Relaxed structures: YPt5Al2

In YPt5Al2, every Y atom was replaced by Sc, La or Gd. Each began in the structure of YPt5Al2, and the atoms and the lattice relaxed within its symmetry.

YPt5Al2 (I4/mmm), relaxed in PBEsol (our DFT code):
{"group": "I4/mmm", "cell": {"a": 4.071, "c": 14.992}, "sites": [["Al", "4e", 0, 0, 0.2521], ["Pt", "2b", 0, 0, 0.5], ["Pt", "8g", 0, 0.5, 0.143], ["Y", "2a", 0, 0, 0]]}

YPt5Al2 (I4/mmm), relaxed in vdW-DF3-opt2 (Quantum ESPRESSO):
{"group": "I4/mmm", "cell": {"a": 4.095, "c": 15.053}, "sites": [["Al", "4e", 0, 0, 0.2523], ["Pt", "2b", 0, 0, 0.5], ["Pt", "8g", 0, 0.5, 0.1434], ["Y", "2a", 0, 0, 0]]}

YPt5Al2 (I4/mmm), relaxed in optB86b-vdW+U (VASP):
{"group": "I4/mmm", "cell": {"a": 4.1, "c": 15.081}, "sites": [["Al", "4e", 0, 0, 0.2522], ["Pt", "2b", 0, 0, 0.5], ["Pt", "8g", 0, 0.5, 0.1434], ["Y", "2a", 0, 0, 0]]}

YPt5Al2 (I4/mmm), relaxed in HSEsol (our DFT code):
{"group": "I4/mmm", "cell": {"a": 4.06, "c": 14.9}, "sites": [["Al", "4e", 0, 0, 0.2527], ["Pt", "2b", 0, 0, 0.5], ["Pt", "8g", 0, 0.5, 0.1439], ["Y", "2a", 0, 0, 0]]}

YPt5Al2 (I4/mmm), relaxed in HSE06 (our DFT code):
{"group": "I4/mmm", "cell": {"a": 4.091, "c": 15.012}, "sites": [["Al", "4e", 0, 0, 0.2528], ["Pt", "2b", 0, 0, 0.5], ["Pt", "8g", 0, 0.5, 0.1445], ["Y", "2a", 0, 0, 0]]}

YPt5Al2 (I4/mmm), relaxed in optB88-vdW (SIESTA):
{"group": "I4/mmm", "cell": {"a": 4.153, "c": 15.063}, "sites": [["Al", "4e", 0, 0, 0.2529], ["Pt", "2b", 0, 0, 0.5], ["Pt", "8g", 0, 0.5, 0.1433], ["Y", "2a", 0, 0, 0]]}

ScPt5Al2 (I4/mmm), relaxed in r2SCAN (our DFT code):
{"group": "I4/mmm", "cell": {"a": 4.028, "c": 14.846}, "sites": [["Al", "4e", 0, 0, 0.2522], ["Pt", "2b", 0, 0, 0.5], ["Pt", "8g", 0, 0.5, 0.1394], ["Sc", "2a", 0, 0, 0]]}

ScPt5Al2 (I4/mmm), relaxed in HSE06 (our DFT code):
{"group": "I4/mmm", "cell": {"a": 4.028, "c": 14.783}, "sites": [["Al", "4e", 0, 0, 0.2528], ["Pt", "2b", 0, 0, 0.5], ["Pt", "8g", 0, 0.5, 0.1398], ["Sc", "2a", 0, 0, 0]]}

LaPt5Al2 (I4/mmm), relaxed in vdW-DF3-opt2 (Quantum ESPRESSO):
{"group": "I4/mmm", "cell": {"a": 4.169, "c": 15.274}, "sites": [["Al", "4e", 0, 0, 0.2522], ["La", "2a", 0, 0, 0], ["Pt", "2b", 0, 0, 0.5], ["Pt", "8g", 0, 0.5, 0.1482]]}

LaPt5Al2 (I4/mmm), relaxed in HSE06 (our DFT code):
{"group": "I4/mmm", "cell": {"a": 4.158, "c": 15.281}, "sites": [["Al", "4e", 0, 0, 0.2526], ["La", "2a", 0, 0, 0], ["Pt", "2b", 0, 0, 0.5], ["Pt", "8g", 0, 0.5, 0.1488]]}

LaPt5Al2 (I4/mmm), relaxed in optB88-vdW (SIESTA):
{"group": "I4/mmm", "cell": {"a": 4.23, "c": 15.25}, "sites": [["Al", "4e", 0, 0, 0.2533], ["La", "2a", 0, 0, 0], ["Pt", "2b", 0, 0, 0.5], ["Pt", "8g", 0, 0.5, 0.1478]]}

GdPt5Al2 (I4/mmm), spin-polarized, relaxed in optB86b-vdW+U (VASP):
{"group": "I4/mmm", "cell": {"a": 4.116, "c": 15.129}, "sites": [["Al", "4e", 0, 0, 0.2522], ["Gd", "2a", 0, 0, 0], ["Pt", "2b", 0, 0, 0.5], ["Pt", "8g", 0, 0.5, 0.1446]]}

GdPt5Al2 (I4/mmm), spin-polarized, relaxed in r2SCAN (our DFT code):
{"group": "I4/mmm", "cell": {"a": 4.104, "c": 15.142}, "sites": [["Al", "4e", 0, 0, 0.2521], ["Gd", "2a", 0, 0, 0], ["Pt", "2b", 0, 0, 0.5], ["Pt", "8g", 0, 0.5, 0.1452]]}

GdPt5Al2 (I4/mmm), spin-polarized, relaxed in HSEsol (our DFT code):
{"group": "I4/mmm", "cell": {"a": 4.074, "c": 14.956}, "sites": [["Al", "4e", 0, 0, 0.2526], ["Gd", "2a", 0, 0, 0], ["Pt", "2b", 0, 0, 0.5], ["Pt", "8g", 0, 0.5, 0.1448]]}

GdPt5Al2 (I4/mmm), spin-polarized, relaxed in HSE06 (our DFT code):
{"group": "I4/mmm", "cell": {"a": 4.107, "c": 15.07}, "sites": [["Al", "4e", 0, 0, 0.2528], ["Gd", "2a", 0, 0, 0], ["Pt", "2b", 0, 0, 0.5], ["Pt", "8g", 0, 0.5, 0.1455]]}

ScPt5Al2 (I4/mmm), held on the lattice of YPt5Al2, relaxed in PBEsol (our DFT code):
{"group": "I4/mmm", "cell": {"a": 4.071, "c": 14.992}, "sites": [["Al", "4e", 0, 0, 0.2525], ["Pt", "2b", 0, 0, 0.5], ["Pt", "8g", 0, 0.5, 0.1389], ["Sc", "2a", 0, 0, 0]]}

ScPt5Al2 (I4/mmm), held on the lattice of YPt5Al2, relaxed in r2SCAN (our DFT code):
{"group": "I4/mmm", "cell": {"a": 4.092, "c": 15.087}, "sites": [["Al", "4e", 0, 0, 0.2527], ["Pt", "2b", 0, 0, 0.5], ["Pt", "8g", 0, 0.5, 0.1402], ["Sc", "2a", 0, 0, 0]]}

ScPt5Al2 (I4/mmm), held on the lattice of YPt5Al2, relaxed in HSE06 (our DFT code):
{"group": "I4/mmm", "cell": {"a": 4.091, "c": 15.018}, "sites": [["Al", "4e", 0, 0, 0.2534], ["Pt", "2b", 0, 0, 0.5], ["Pt", "8g", 0, 0.5, 0.1406], ["Sc", "2a", 0, 0, 0]]}
